Relaxed point defects in Ga2O3 (Ia-3)

Each is one defect in a periodic cell, named by the atoms that it adds and removes. Nearby atoms may have rearranged, and its site needn't be the most stable one. Unless it was free, the lattice is the bulk crystal's, which may come from another functional.

Ga in place of one O atom (Ga33O47, charge +2, atomic moments summing to 0.9 μB), loosely relaxed in r2SCAN:
80
Lattice="0 0 -9.2638 0 9.2638 0 9.2638 0 0" pbc="T T T"
Ga 4.622 2.354 -8.961
Ga 9.262 6.924 -8.941
O 3.165 0.976 -8.286
O 6.111 3.583 -8.292
O 1.44 5.678 -8.251
O 3.558 7.669 -8.251
O 8.185 1.437 -8.201
O 0.972 3.154 -8.187
O 5.68 6.129 -8.225
O 7.791 8.197 -8.246
O 3.579 3.676 -7.871
O 8.191 5.658 -7.8
O 1.05 8.233 -7.806
O 5.478 1.24 -7.465
Ga 4.315 8.973 -7.161
Ga 2.146 2.276 -7.022
Ga 7.038 2.409 -6.996
Ga 4.97 4.771 -7.039
Ga 0.32 4.661 -6.925
Ga 2.254 6.931 -6.95
Ga 6.981 6.935 -6.937
Ga 8.907 9.238 -6.923
O 5.709 8.207 -6.153
O 1.071 0.989 -6.052
Ga 4.309 2.032 -6.091
O 8.183 3.642 -6.071
O 3.552 5.714 -6.113
O 5.64 3.322 -5.809
O 1.014 6.106 -5.7
O 8.239 7.818 -5.695
O 3.19 8.341 -5.699
O 7.782 1.104 -5.635
O 1.413 3.569 -5.636
O 6.104 5.733 -5.649
Ga 4.648 6.94 -4.965
Ga 9.243 2.329 -4.926
Ga 2.229 0.272 -4.58
Ga 6.945 4.329 -4.628
Ga 2.313 4.946 -4.633
Ga 6.952 8.948 -4.618
Ga 9.243 6.929 -4.299
Ga 4.657 2.242 -3.873
O 3.142 3.548 -3.554
O 7.803 5.699 -3.616
O 3.609 6.084 -3.587
O 5.658 7.804 -3.591
O 1.447 8.142 -3.618
O 0.998 1.438 -3.547
O 8.233 3.177 -3.545
O 6.148 1.026 -3.429
O 1.069 5.627 -3.182
O 8.189 8.231 -3.167
O 3.496 0.921 -3.13
O 5.726 3.6 -3.124
Ga 2.257 2.307 -2.286
Ga 7.01 2.317 -2.254
Ga 4.273 4.643 -2.316
Ga 8.945 4.629 -2.318
Ga 2.302 6.908 -2.334
Ga 6.955 6.922 -2.341
Ga 0.33 9.224 -2.318
Ga 4.97 9.166 -2.275
O 8.226 1.002 -1.462
O 5.7 5.633 -1.49
O 3.557 8.184 -1.465
O 1.069 3.609 -1.44
O 3.616 3.126 -1.105
O 8.244 6.078 -1.081
O 1.015 7.777 -1.084
O 1.436 1.058 -1.016
O 7.831 3.544 -1.01
O 3.154 5.673 -1.047
O 6.11 8.144 -1.033
O 5.692 1.396 -0.929
Ga 4.629 6.878 -0.388
Ga 9.258 2.308 -0.332
Ga 7.064 0.262 -0.111
Ga 2.301 4.305 -0.021
Ga 6.966 4.968 -0.024
Ga 2.279 8.895 -0.044

Ga in place of one O atom (Ga33O47, charge +4, atomic moments summing to 0.7 μB), loosely relaxed in r2SCAN:
80
Lattice="0 0 -9.2638 0 9.2638 0 9.2638 0 0" pbc="T T T"
Ga 4.678 2.389 -9.019
Ga 9.251 6.945 -8.948
O 0.92 3.239 -8.266
O 1.453 5.689 -8.252
O 3.551 7.711 -8.283
O 8.222 1.432 -8.207
O 6.081 3.586 -8.175
O 5.653 6.132 -8.213
O 7.785 8.189 -8.242
O 3.115 1.028 -8.084
O 8.184 5.652 -7.803
O 1.053 8.232 -7.799
O 5.547 1.14 -7.565
O 3.626 3.428 -7.556
Ga 1.937 2.268 -7.111
Ga 4.369 8.892 -7.13
Ga 7.095 2.351 -6.976
Ga 4.958 4.801 -7.01
Ga 0.296 4.687 -6.914
Ga 2.249 6.938 -6.947
Ga 6.994 6.907 -6.931
Ga 8.902 9.198 -6.922
Ga 4.305 2.056 -6.429
O 8.163 3.632 -6.051
O 3.545 5.722 -6.123
O 5.737 8.148 -6.121
O 1.095 0.976 -6.043
O 1.433 3.518 -5.668
O 6.082 5.615 -5.651
O 1.015 6.078 -5.7
O 8.246 7.784 -5.691
O 3.211 8.324 -5.692
O 7.825 1.069 -5.643
O 5.588 3.045 -5.571
Ga 9.243 2.309 -4.892
Ga 4.654 6.921 -4.935
Ga 2.226 0.246 -4.59
Ga 6.986 4.327 -4.574
Ga 2.305 4.944 -4.634
Ga 6.98 8.929 -4.602
Ga 9.251 6.924 -4.29
Ga 4.73 2.367 -3.937
O 3.184 3.547 -3.568
O 7.805 5.721 -3.607
O 3.606 6.084 -3.584
O 5.668 7.802 -3.583
O 1.446 8.138 -3.626
O 6.133 1.067 -3.506
O 1.005 1.418 -3.532
O 8.239 3.176 -3.53
O 3.561 0.991 -3.322
O 1.078 5.627 -3.183
O 8.191 8.241 -3.163
O 5.754 3.661 -3.06
Ga 2.273 2.305 -2.322
Ga 7.008 2.319 -2.261
Ga 4.289 4.701 -2.309
Ga 8.923 4.658 -2.318
Ga 2.301 6.942 -2.342
Ga 6.963 6.944 -2.319
Ga 0.333 9.219 -2.308
Ga 4.972 9.195 -2.335
O 8.228 1.006 -1.469
O 1.039 3.593 -1.513
O 5.702 5.664 -1.457
O 3.548 8.264 -1.493
O 3.147 5.72 -1.056
O 8.245 6.082 -1.073
O 1.015 7.802 -1.079
O 1.493 1.088 -0.991
O 5.684 1.427 -0.986
O 3.558 3.205 -1.001
O 7.799 3.551 -0.984
O 6.097 8.181 -1.039
Ga 9.231 2.309 -0.379
Ga 4.64 6.931 -0.403
Ga 7.059 0.262 -0.105
Ga 2.167 4.373 -0.148
Ga 6.958 4.975 -0.005
Ga 2.275 8.908 -0.021
